Relaxed structures: Fm-3m BaF2(110) on P212121 GeF2(011)

3 cells of BaF2(110) on 2 of GeF2(011), with [1-10] along [100]; the film is strained by +2.3% and +1.3% in the plane and −1.5% along its normal. The learned potential PET-MAD placed the film on the substrate, for up to three pairs of terminations. DFT then relaxed up to 6 Å on each side of the interface, with the rest of the substrate held and the rest of the film rigid, and the same atoms of each slab alone.

The interface (27 Ba, 134 F and 40 Ge atoms), relaxed in r2SCAN+rVV10:
201
Lattice="4.4102 0 0 0 18.8833 0 0 0 53.76" pbc="T T F"
F 0.352 3.98 7.193
Ge 1.313 5.535 7.157
F 0.352 13.422 7.193
Ge 1.313 14.977 7.157
F 1.909 8.499 7.365
F 1.909 17.94 7.365
F 0.213 1.136 7.689
F 0.213 10.577 7.689
Ge 3.218 2.316 8.054
F 4.376 6.393 8.081
Ge 3.218 11.757 8.054
F 4.376 15.834 8.081
Ge 1.007 8.966 8.814
Ge 1.007 18.407 8.814
F 2.07 5.08 8.966
F 2.07 14.521 8.966
F 2.417 0.841 9.228
F 2.417 10.283 9.228
F 4.08 2.845 9.647
F 4.08 12.287 9.647
F 2.612 7.481 9.941
F 2.612 16.923 9.941
Ge 3.391 5.87 10.186
Ge 3.391 15.311 10.186
Ge 1.103 2.68 11.296
Ge 1.103 12.122 11.296
F 0.314 1.006 11.572
F 0.314 10.448 11.572
F 1.893 5.616 11.734
F 1.893 15.058 11.734
F 0.178 7.766 12.086
F 0.178 17.207 12.086
F 4.232 3.471 12.358
Ge 3.283 9.053 12.397
F 4.232 12.912 12.358
Ge 3.283 18.495 12.397
F 2.027 2.182 13.434
Ge 1.078 6.041 13.396
F 2.027 11.623 13.434
Ge 1.078 15.482 13.396
F 2.383 7.328 13.707
F 2.383 16.77 13.707
F 4.098 0.055 14.053
F 4.098 9.497 14.053
F 2.517 4.692 14.183
F 2.517 14.134 14.183
Ge 3.332 3.003 14.474
Ge 3.332 12.445 14.474
Ge 1.127 9.347 15.606
Ge 1.127 18.788 15.606
F 0.312 7.657 15.897
F 0.312 17.099 15.897
F 1.893 2.853 16.027
F 1.893 12.295 16.027
F 0.178 5.021 16.373
F 0.178 14.463 16.373
F 4.232 0.726 16.645
F 4.232 10.168 16.645
Ge 3.283 6.309 16.684
Ge 3.283 15.751 16.684
Ge 1.078 3.296 17.683
F 2.027 8.879 17.722
Ge 1.078 12.738 17.683
F 2.027 18.32 17.722
F 2.383 4.584 17.994
F 2.383 14.025 17.994
F 4.098 6.752 18.34
F 4.098 16.194 18.34
F 2.517 1.948 18.47
F 2.517 11.39 18.47
Ge 3.332 0.259 18.761
Ge 3.332 9.7 18.761
Ge 1.127 6.602 19.893
Ge 1.127 16.044 19.893
F 0.312 4.913 20.184
F 0.312 14.354 20.184
F 1.893 0.109 20.314
F 1.893 9.55 20.314
F 0.178 2.277 20.66
F 0.178 11.719 20.66
F 4.232 7.424 20.933
F 4.232 16.865 20.933
Ge 3.283 3.565 20.971
Ge 3.283 13.006 20.971
Ge 1.078 0.552 21.97
F 2.027 6.135 22.009
Ge 1.078 9.994 21.97
F 2.027 15.576 22.009
F 2.396 1.808 22.225
F 2.371 11.264 22.279
F 4.227 3.905 22.627
F 4.156 13.34 22.631
F 2.501 18.072 22.742
F 2.505 8.637 22.774
Ge 3.292 6.967 23.047
Ge 3.303 16.416 23.053
Ge 1.026 13.389 24.253
F 2.355 3.717 24.454
Ge 4.106 4.099 24.608
F 1.89 6.779 24.63
F 1.793 16.246 24.582
F 0.071 2.237 24.825
F 0.425 11.624 24.774
F 0.172 18.399 24.873
F 0.31 8.881 25.003
F 4.071 14.206 25.059
Ge 3.252 0.723 25.516
Ge 3.509 10.317 25.628
Ge 0.838 16.678 26.137
Ge 1.016 7.368 26.186
F 2.493 8.306 26.631
F 1.685 14.696 26.772
F 2.313 17.567 26.755
F 4.17 0.703 27.093
F 0.093 10.223 27.133
F 2.137 5.026 27.161
F 3.321 12.719 27.257
Ge 1.808 3.201 27.435
F 4.403 3.605 27.564
Ge 3.027 14.393 27.985
F 1.868 13.449 29.191
F 1.912 3.668 29.286
Ba 3.999 5.546 29.378
F 1.695 16.417 29.394
Ba 3.896 18.024 29.354
Ba 4.222 11.476 29.483
F 1.718 0.538 29.558
F 1.797 6.812 29.582
F 2 10.296 29.698
F 4.012 3.86 31.413
F 4.009 13.249 31.43
Ba 1.773 2.18 31.528
Ba 1.75 14.909 31.525
F 3.949 16.413 31.534
F 3.964 0.676 31.563
F 4.047 6.97 31.583
Ba 1.87 8.5 31.593
F 4.102 10.028 31.644
F 1.782 0.638 33.697
F 1.811 3.797 33.669
Ba 4.021 5.358 33.685
F 1.822 6.898 33.723
F 1.83 10.152 33.724
Ba 4.019 11.692 33.695
F 1.807 13.266 33.652
F 1.778 16.42 33.688
Ba 3.986 17.978 33.695
F 4.012 0.677 35.837
Ba 1.805 2.234 35.837
F 4.009 3.791 35.837
F 4.012 6.971 35.837
Ba 1.805 8.528 35.837
F 4.009 10.085 35.837
F 4.012 13.266 35.837
Ba 1.805 14.823 35.837
F 4.009 16.38 35.837
F 1.804 0.643 37.98
F 1.807 3.824 37.981
Ba 4.011 5.381 37.981
F 1.804 6.938 37.98
F 1.807 10.119 37.981
Ba 4.011 11.675 37.981
F 1.804 13.232 37.98
F 1.807 16.413 37.981
Ba 4.011 17.97 37.981
F 4.012 0.677 40.124
Ba 1.805 2.234 40.124
F 4.009 3.791 40.124
F 4.012 6.971 40.124
Ba 1.805 8.528 40.124
F 4.009 10.085 40.124
F 4.012 13.266 40.124
Ba 1.805 14.823 40.124
F 4.009 16.38 40.124
F 1.805 0.649 42.288
F 1.806 3.817 42.288
Ba 4.009 5.381 42.255
F 1.805 6.944 42.288
F 1.806 10.112 42.288
Ba 4.009 11.676 42.255
F 1.805 13.238 42.288
F 1.806 16.406 42.288
Ba 4.009 17.97 42.255
F 4.011 0.665 44.42
F 4.009 3.804 44.421
F 4.011 6.96 44.42
F 4.009 10.098 44.421
F 4.011 13.254 44.42
F 4.009 16.392 44.421
Ba 1.803 2.235 44.51
Ba 1.803 8.529 44.51
Ba 1.803 14.824 44.51
Ba 4.008 5.38 46.439
Ba 4.008 11.674 46.439
Ba 4.008 17.969 46.439
F 1.805 0.525 46.519
F 1.808 3.946 46.526
F 1.805 6.819 46.519
F 1.808 10.24 46.526
F 1.805 13.114 46.519
F 1.808 16.535 46.526

The strained slab of Fm-3m BaF2(110) alone (27 Ba and 54 F atoms), relaxed in r2SCAN+rVV10:
81
Lattice="4.4102 0 0 0 18.8833 0 0 0 30.24" pbc="T T F"
F 1.815 0.495 6.581
F 1.817 3.92 6.574
F 1.814 6.789 6.58
F 1.815 10.214 6.573
F 1.813 13.079 6.584
F 1.816 16.505 6.573
Ba 4.019 5.353 6.664
Ba 4.016 11.646 6.665
Ba 4.018 17.94 6.665
Ba 1.812 2.207 8.588
Ba 1.811 8.502 8.587
Ba 1.81 14.795 8.588
F 4.02 0.64 8.682
F 4.019 3.775 8.681
F 4.02 6.936 8.682
F 4.018 10.069 8.681
F 4.019 13.226 8.679
F 4.016 16.361 8.682
F 1.814 0.623 10.814
F 1.815 3.792 10.815
Ba 4.019 5.354 10.848
F 1.813 6.917 10.814
F 1.814 10.086 10.816
Ba 4.017 11.648 10.848
F 1.814 13.213 10.814
F 1.814 16.38 10.816
Ba 4.015 17.942 10.848
F 4.021 0.649 12.978
Ba 1.815 2.206 12.978
F 4.018 3.762 12.977
F 4.021 6.943 12.978
Ba 1.815 8.5 12.978
F 4.018 10.057 12.977
F 4.021 13.238 12.978
Ba 1.815 14.794 12.978
F 4.018 16.351 12.977
F 1.813 0.615 15.121
F 1.816 3.796 15.122
Ba 4.02 5.353 15.121
F 1.813 6.91 15.121
F 1.816 10.09 15.122
Ba 4.02 11.647 15.121
F 1.813 13.204 15.121
F 1.816 16.385 15.122
Ba 4.02 17.942 15.121
F 4.021 0.649 17.265
Ba 1.815 2.206 17.265
F 4.018 3.762 17.264
F 4.021 6.943 17.265
Ba 1.815 8.5 17.265
F 4.018 10.057 17.264
F 4.021 13.238 17.265
Ba 1.815 14.794 17.265
F 4.018 16.351 17.264
F 1.814 0.621 19.429
F 1.815 3.789 19.428
Ba 4.018 5.353 19.395
F 1.814 6.916 19.429
F 1.815 10.084 19.428
Ba 4.018 11.647 19.395
F 1.814 13.21 19.429
F 1.815 16.378 19.428
Ba 4.018 17.942 19.395
F 4.021 0.637 21.561
F 4.018 3.775 21.562
F 4.021 6.932 21.561
F 4.018 10.07 21.562
F 4.021 13.226 21.561
F 4.018 16.364 21.562
Ba 1.812 2.207 21.65
Ba 1.812 8.501 21.65
Ba 1.812 14.796 21.65
Ba 4.018 5.352 23.58
Ba 4.018 11.646 23.58
Ba 4.018 17.941 23.58
F 1.814 0.496 23.66
F 1.817 3.917 23.667
F 1.814 6.791 23.66
F 1.817 10.212 23.667
F 1.814 13.085 23.66
F 1.817 16.506 23.667
